Relaxed surfaces of CoMn3As4 (P-3m1)

Miller indices refer to the conventional cell with roughly a = 3.7 Å, c = 11.0 Å. A slab's termination, or an adsorbate's site, needn't be the most stable one. Unless it was free, the lattice is the bulk crystal's, which may come from another functional.

A (10-12) slab with H added as an adsorbate (32 As, 8 Co, 1 H and 24 Mn atoms, net moment 81.7 μB), relaxed in RPBE with the first 34 atoms held:
65
Lattice="7.4541 0 0 0 12.6151 0 0 0 25.3724" pbc="T T F"
Mn 1.87 6.032 6.423
As 1.843 3.675 6.878
As 5.511 4.053 6.956
As 0.042 10.448 7.129
As 3.715 10.398 7.122
Mn 7.177 2.261 7.161
As 5.418 0.375 7.278
As 2.119 0.442 7.365
As 3.821 6.978 7.442
As 7.361 6.968 7.429
Mn 3.858 2.215 7.466
Mn 1.872 8.621 7.54
Mn 5.589 8.711 7.456
Co 0.049 0.009 8.236
Mn 0.021 4.627 8.571
Mn 3.658 4.677 8.576
Co 1.921 10.945 8.664
Co 5.598 10.953 8.662
As 0.011 2.276 9.713
Mn 5.492 0.637 9.932
As 3.739 2.461 9.877
Mn 1.997 0.619 9.982
Mn 3.742 7.052 10.032
Mn 7.446 7.075 10.015
As 1.878 8.888 9.979
As 5.597 8.896 9.963
As 5.606 5.276 10.249
As 3.752 11.38 10.158
As 1.844 5.324 10.314
As 0.028 11.399 10.253
Mn 1.867 3.018 11.422
Co 0.012 9.293 11.427
Co 3.739 9.331 11.445
Mn 5.594 2.991 11.45
As 5.576 0.688 12.547
As 1.881 0.736 12.6
As 3.759 7.227 12.626
As 0.014 7.246 12.719
Mn 0.014 11.579 12.802
Mn 3.725 11.558 12.809
Mn 1.768 5.379 12.926
Mn 5.711 5.392 12.902
As 1.87 9.734 12.902
As 5.607 9.753 12.938
As 0.008 3.564 12.994
As 3.739 3.731 13.148
Co 1.866 7.671 14.205
Co 5.646 7.692 14.229
Mn 7.402 1.337 14.261
Mn 3.753 1.389 14.267
Co 3.765 6.014 14.658
As 0.148 11.681 15.337
As 3.591 11.697 15.345
Mn 0.083 3.765 15.419
Mn 1.866 9.916 15.402
Mn 5.609 10.02 15.433
As 5.833 5.562 15.527
As 1.681 5.595 15.568
Mn 3.55 3.734 15.714
As 0.007 8.217 15.75
As 3.757 8.186 15.745
As 1.806 1.97 15.89
As 5.586 2.208 16.002
Mn 5.602 12.421 16.455
H 5.607 10.761 17.034

A (10-12) slab with S added as an adsorbate (32 As, 8 Co, 24 Mn and 1 S atoms, net moment 81.8 μB), relaxed in RPBE with the first 34 atoms held:
65
Lattice="7.4541 0 0 0 12.6151 0 0 0 25.3724" pbc="T T F"
Mn 1.87 6.032 6.423
As 1.843 3.675 6.878
As 5.511 4.053 6.956
As 0.042 10.448 7.129
As 3.715 10.398 7.122
Mn 7.177 2.261 7.161
As 5.418 0.375 7.278
As 2.119 0.442 7.365
As 3.821 6.978 7.442
As 7.361 6.968 7.429
Mn 3.858 2.215 7.466
Mn 1.872 8.621 7.54
Mn 5.589 8.711 7.456
Co 0.049 0.009 8.236
Mn 0.021 4.627 8.571
Mn 3.658 4.677 8.576
Co 1.921 10.945 8.664
Co 5.598 10.953 8.662
As 0.011 2.276 9.713
Mn 5.492 0.637 9.932
As 3.739 2.461 9.877
Mn 1.997 0.619 9.982
Mn 3.742 7.052 10.032
Mn 7.446 7.075 10.015
As 1.878 8.888 9.979
As 5.597 8.896 9.963
As 5.606 5.276 10.249
As 3.752 11.38 10.158
As 1.844 5.324 10.314
As 0.028 11.399 10.253
Mn 1.867 3.018 11.422
Co 0.012 9.293 11.427
Co 3.739 9.331 11.445
Mn 5.594 2.991 11.45
As 5.573 0.693 12.545
As 1.877 0.73 12.589
As 3.772 7.221 12.609
As 0.009 7.244 12.711
Mn 0.001 11.581 12.79
Mn 3.735 11.565 12.792
Mn 1.754 5.371 12.914
Mn 5.717 5.386 12.885
As 1.869 9.753 12.91
As 0.008 3.558 12.995
As 5.606 9.753 12.981
As 3.735 3.74 13.162
Co 1.888 7.667 14.154
Co 5.643 7.661 14.241
Mn 7.394 1.331 14.256
Mn 3.744 1.388 14.255
Co 3.757 5.962 14.609
As 0.11 11.666 15.32
As 3.632 11.68 15.322
Mn 0.092 3.753 15.417
Mn 1.862 9.898 15.435
As 5.821 5.527 15.513
Mn 5.618 9.932 15.54
As 1.67 5.597 15.55
Mn 3.518 3.723 15.738
As 3.729 8.114 15.747
As 0.046 8.138 15.753
As 1.796 1.944 15.884
As 5.577 2.217 15.989
Mn 5.603 12.432 16.626
S 5.613 10.549 17.771

A (10-12) slab (32 As, 8 Co and 24 Mn atoms, net moment 82.7 μB), relaxed in RPBE with the first 34 atoms held:
64
Lattice="7.4541 0 0 0 12.6151 0 0 0 25.3724" pbc="T T F"
Mn 1.87 6.032 6.423
As 1.843 3.675 6.878
As 5.511 4.053 6.956
As 0.042 10.448 7.129
As 3.715 10.398 7.122
Mn 7.177 2.261 7.161
As 5.418 0.375 7.278
As 2.119 0.442 7.365
As 3.821 6.978 7.442
As 7.361 6.968 7.429
Mn 3.858 2.215 7.466
Mn 1.872 8.621 7.54
Mn 5.589 8.711 7.456
Co 0.049 0.009 8.236
Mn 0.021 4.627 8.571
Mn 3.658 4.677 8.576
Co 1.921 10.945 8.664
Co 5.598 10.953 8.662
As 0.011 2.276 9.713
Mn 5.492 0.637 9.932
As 3.739 2.461 9.877
Mn 1.997 0.619 9.982
Mn 3.742 7.052 10.032
Mn 7.446 7.075 10.015
As 1.878 8.888 9.979
As 5.597 8.896 9.963
As 5.606 5.276 10.249
As 3.752 11.38 10.158
As 1.844 5.324 10.314
As 0.028 11.399 10.253
Mn 1.867 3.018 11.422
Co 0.012 9.293 11.427
Co 3.739 9.331 11.445
Mn 5.594 2.991 11.45
As 1.878 0.731 12.625
As 5.57 0.684 12.557
As 3.755 7.222 12.618
As 0.027 7.242 12.715
Mn 0.012 11.57 12.844
Mn 1.762 5.366 12.943
Mn 5.728 5.388 12.889
As 1.869 9.728 12.91
As 5.606 9.733 12.893
Mn 3.719 11.549 12.856
As 0.011 3.544 12.994
As 3.741 3.736 13.162
Co 1.875 7.668 14.206
Co 5.648 7.674 14.204
Mn 7.379 1.333 14.293
Mn 3.75 1.381 14.298
Co 3.779 5.994 14.633
Mn 5.601 10.002 15.33
Mn 0.135 3.796 15.403
Mn 1.856 9.913 15.414
As 0.093 11.651 15.436
As 3.63 11.656 15.441
As 5.847 5.566 15.512
As 1.693 5.637 15.601
Mn 3.443 3.748 15.709
As 3.77 8.175 15.737
As 7.441 8.219 15.751
As 1.782 1.95 15.911
As 5.569 2.339 15.994
Mn 5.591 12.599 16.446
